Relaxed crystal structures

SrSn(AsO4)2 (C2/m), relaxed in HSE06:
{"group": "C2/m", "cell": {"a": 8.297, "b": 5.518, "c": 7.63, "beta": 92.41}, "sites": [["Sr", "2a", 0, 0, 0], ["Sn", "2c", 0, 0, 0.5], ["As", "4i", 0.3652, 0, 0.7166], ["O", "4i", 0.2405, 0, 0.538], ["O", "4i", 0.2914, 0, 0.9133], ["O", "8j", 0.017, 0.248, 0.2984]]}

SrAgO2 (C2/m), relaxed in HSE06:
{"group": "C2/m", "cell": {"a": 7.19, "b": 9.559, "c": 3.603, "beta": 90.99}, "sites": [["Ag", "2a", 0, 0, 0], ["Ag", "2b", 0, 0.5, 0], ["Sr", "4f", 0.25, 0.25, 0.5], ["O", "4g", 0, 0.2121, 0], ["O", "4i", 0.2465, 0, 0.2803]]}

Sr3Al2O6 (P1), relaxed in HSE06:
{"group": "P1", "cell": {"a": 6.698, "b": 6.742, "c": 5.066, "alpha": 89.94, "beta": 89.33, "gamma": 124.27}, "sites": [["Sr", "1a", 0.33, 0.48, 0.02], ["Sr", "1a", 0.2362, 0.7922, 0.5302], ["Sr", "1a", 0.6676, 0.1815, 1.0303], ["Al", "1a", -0.0538, 0.1172, 0.5556], ["Al", "1a", -0.0335, 0.8334, 0.0615], ["O", "1a", -0.0252, 0.0762, 0.9011], ["O", "1a", -0.0144, 0.9155, 0.3913], ["O", "1a", 0.1829, 0.4168, 0.487], ["O", "1a", 0.6648, 0.0755, 0.5146], ["O", "1a", 0.2352, 0.8316, 1.0146], ["O", "1a", 0.7114, 0.5508, 0.9963]]}
